Relaxed surfaces of CdBe2S3 (Cmc21)

Miller indices refer to the conventional cell with roughly a = 11.0 Å, b = 6.3 Å, c = 6.0 Å. A slab's termination, or an adsorbate's site, needn't be the most stable one. Unless it was free, the lattice is the bulk crystal's, which may come from another functional.

A (110) slab (8 Be, 4 Cd and 12 S atoms), relaxed in r2SCAN+rVV10:
24
Lattice="5.9298 0 0 0 6.3372 0 0 0 23.5647" pbc="T T F"
S 3.851 6.176 7.13
S 0.403 3.766 7.326
Cd 2.83 3.999 7.6
Be 5.71 5.657 7.664
S 0.878 0.677 8.742
Be 3.027 0.548 8.903
Be 0.018 2.614 9.031
S 3.832 2.458 9.31
S 3.484 5.64 10.595
S 0.872 3.377 10.847
Cd 0.088 5.78 10.829
Be 2.997 3.591 10.892
Cd 3.053 0.557 12.736
Be 0.032 2.746 12.673
S 3.837 2.96 12.717
S 0.519 0.697 12.969
S 0.867 3.88 14.254
Be 2.983 3.723 14.533
Be 0.062 5.789 14.662
S 3.842 5.66 14.822
Be 2.745 0.68 15.901
Cd 5.795 2.338 15.964
S 3.368 2.572 16.238
S 0.886 0.161 16.435

A (100) slab (8 Be, 4 Cd and 12 S atoms), relaxed in r2SCAN+rVV10:
24
Lattice="5.9298 0 0 0 6.3413 0 0 0 24.0875" pbc="T T F"
S 3.851 2.24 7.131
S 0.886 4.101 7.131
Be 5.73 2.544 7.768
Be 2.765 3.798 7.768
Cd 3.043 1.129 9.223
Cd 0.078 5.212 9.223
S 0.505 1.371 9.311
S 3.47 4.97 9.311
Be 0.014 2.167 11.225
Be 2.979 4.174 11.225
S 3.82 2.243 11.386
S 0.855 4.099 11.386
S 0.855 0.928 12.702
S 3.82 5.413 12.702
Be 2.979 1.004 12.863
Be 0.014 5.338 12.863
S 3.47 1.8 14.777
S 0.505 4.542 14.777
Cd 0.078 2.041 14.865
Cd 3.043 4.3 14.865
Be 2.765 0.627 16.32
Be 5.73 5.714 16.32
S 0.886 0.931 16.957
S 3.851 5.411 16.957

A (010) slab (16 Be, 8 Cd and 24 S atoms), relaxed in r2SCAN+rVV10:
48
Lattice="5.9298 0 0 0 10.9739 0 0 0 25.2349" pbc="T T F"
S 0.844 2.128 7.112
S 0.844 8.846 7.112
S 0.361 5.487 7.491
Be 2.67 1.849 7.78
Cd 2.76 5.487 7.79
Be 2.67 9.125 7.78
S 3.475 0 8.098
Cd 0.098 0 8.178
Be 0.073 3.605 8.363
Be 0.073 7.369 8.363
S 3.831 3.361 8.529
S 3.831 7.613 8.529
S 0.873 3.389 10.353
S 0.873 7.585 10.353
Be 2.985 3.583 10.482
Be 2.985 7.391 10.482
Cd 3.032 0 10.653
S 0.505 0 10.759
S 3.475 5.487 11.255
Cd 0.07 5.487 11.473
Be 0.046 1.891 11.583
Be 0.046 9.083 11.583
S 3.854 2.115 11.72
S 3.854 8.859 11.72
S 0.89 2.115 13.515
S 0.89 8.859 13.515
Be 3.011 1.891 13.652
Be 3.011 9.083 13.652
Cd 3.035 5.487 13.762
S 0.51 5.487 13.98
S 3.47 0 14.476
Cd 0.067 0 14.582
Be 0.02 3.583 14.753
Be 0.02 7.391 14.753
S 3.838 3.389 14.882
S 3.838 7.585 14.882
S 0.867 3.361 16.706
S 0.867 7.613 16.706
Be 3.038 3.605 16.872
Be 3.038 7.369 16.872
S 0.511 0 17.137
Cd 3.062 0 17.057
Cd 5.725 5.487 17.445
Be 5.635 1.849 17.455
Be 5.635 9.125 17.455
S 3.326 5.487 17.744
S 3.808 2.128 18.123
S 3.808 8.846 18.123

A (310) slab (16 Be, 8 Cd and 24 S atoms), relaxed in r2SCAN+rVV10:
48
Lattice="5.9298 0 0 0 10.9811 0 0 0 25.2864" pbc="T T F"
S 3.307 4.28 7.065
S 3.799 8.496 7.129
S 3.812 0.898 7.593
Cd 5.647 4.467 7.679
Be 5.638 8.411 7.81
Be 5.75 0.831 7.949
S 0.861 10.072 8.099
Cd 3.041 6.445 8.328
Be 3.053 10.059 8.274
Be 3.031 2.671 8.366
S 0.871 2.459 8.591
S 0.509 6.684 8.566
S 3.841 3.013 10.344
S 3.473 9.806 10.375
Be 0.021 2.823 10.525
Be 0.014 6.414 10.634
Cd 0.065 10.006 10.569
S 3.829 6.393 10.802
S 0.878 4.595 11.269
Be 3.006 4.576 11.471
Cd 3.053 0.985 11.612
Be 3.004 8.161 11.6
S 0.524 1.194 11.764
S 0.882 7.964 11.768
S 3.489 4.299 13.522
S 3.847 8.51 13.518
Cd 0.088 4.508 13.675
Be 0.039 8.313 13.687
Be 0.041 0.917 13.815
S 3.843 0.898 14.017
S 0.864 10.081 14.485
Cd 3.03 6.468 14.717
Be 2.979 10.06 14.652
Be 2.985 2.67 14.762
S 0.876 2.48 14.942
S 0.508 6.668 14.911
S 3.836 3.033 16.695
S 3.474 9.79 16.72
Be 0.067 2.822 16.921
Be 0.088 6.415 17.013
Cd 0.076 10.029 16.958
S 3.826 6.402 17.187
Be 2.785 4.662 17.338
Be 2.673 8.063 17.476
Cd 2.682 1.026 17.607
S 0.847 4.595 17.693
S 0.342 1.213 18.222
S 0.834 7.978 18.158
